Trigonal Ca6S2OCl6 from first principles

This crystal was modelled from Ca2SCl2 (P-3m1; itself a constructed crystal) by replacing 33.3% of the S by O in an ordered pattern.

Method
The geometry is from HSE06+D3 (VASP, 520 eV cutoff) under symmetry constraints. Values from r2SCAN+D3(BJ) (our DFT code) and the machine-learned potential MACE-MPA-0+D3(BJ) follow a separate relaxation.

Computing times, on virtual CPUs of a shared AMD EPYC server
Method | k-points | One run
HSE06+D3 (VASP) | 3×3×2 | not given
r2SCAN+D3(BJ) (our DFT code) | 4×4×3 | 46 s on 1 CPU
r2SCAN+D3(BJ) (GPAW) | 4×4×3 | not given
HISS (our DFT code) | 3×3×2 | 97 s on 2 CPUs
MACE-MPA-0+D3(BJ) | n/a | under 1 s on 1 CPU
One run is the wall time to compute the 15-atom cell from scratch, at fixed geometry with those k-points, plus any analysis of its bands, orbitals and charges, which differs between methods. Semilocal runs correct the energies, forces and stresses of HSE06+D3 (VASP) and HISS (our DFT code) for a coarse k-mesh, and a single run's time leaves them out.

The formation energy's elemental references include the S8 molecule. HSE06+D3 (VASP): In tests on layered crystals, this functional mostly had a layer's own lattice within 1%, but put the layers 2 to 3% too far apart. The HSE06+D3 k-mesh is coarse, which can put its gap about 0.05 eV off.

Structure
The crystal is trigonal (P-31m). Its primitive cell in POSCAR format:
Ca6S2OCl6
1.0
0 6.8575 0
-5.9387 -3.4287 0
0 0 9.0987
O S Cl Ca
1 2 6 6
Direct
0 0 0
0.3333 0.6667 0
0.6667 0.3333 0
0.341 0 0.6719
0.659 0.659 0.6719
0 0.341 0.6719
0 0.659 0.3281
0.341 0.341 0.3281
0.659 0 0.3281
0.3118 0 0.1676
0.6882 0.6882 0.1676
0 0.3118 0.1676
0 0.6882 0.8324
0.3118 0.3118 0.8324
0.6882 0 0.8324

Stability
At 0 K, rVV10 in our DFT code finds no imaginary vibration at the zone centre. Its HSE06+D3 energy of mixing from Ca2SCl2 and Ca2OCl2 in the P-3m1 structure is +34 meV/atom.

Properties
Property | HSE06+D3 | r2SCAN+D3(BJ) | MACE-MPA-0+D3(BJ)
Band gap (eV) | 5.14 | 4.23 | n/a
Formation energy (eV/atom) | n/a | −2.715 | −2.569
Volume per atom (Å³) | 24.70 | 23.97 | 23.78
Bulk modulus (GPa) | n/a | n/a | 28
Harmonic-mean electron mass (m_e) | 0.753 | 0.762 | n/a

In HSE06+D3 the gap is indirect; the valence edge is mainly Cl p and S p.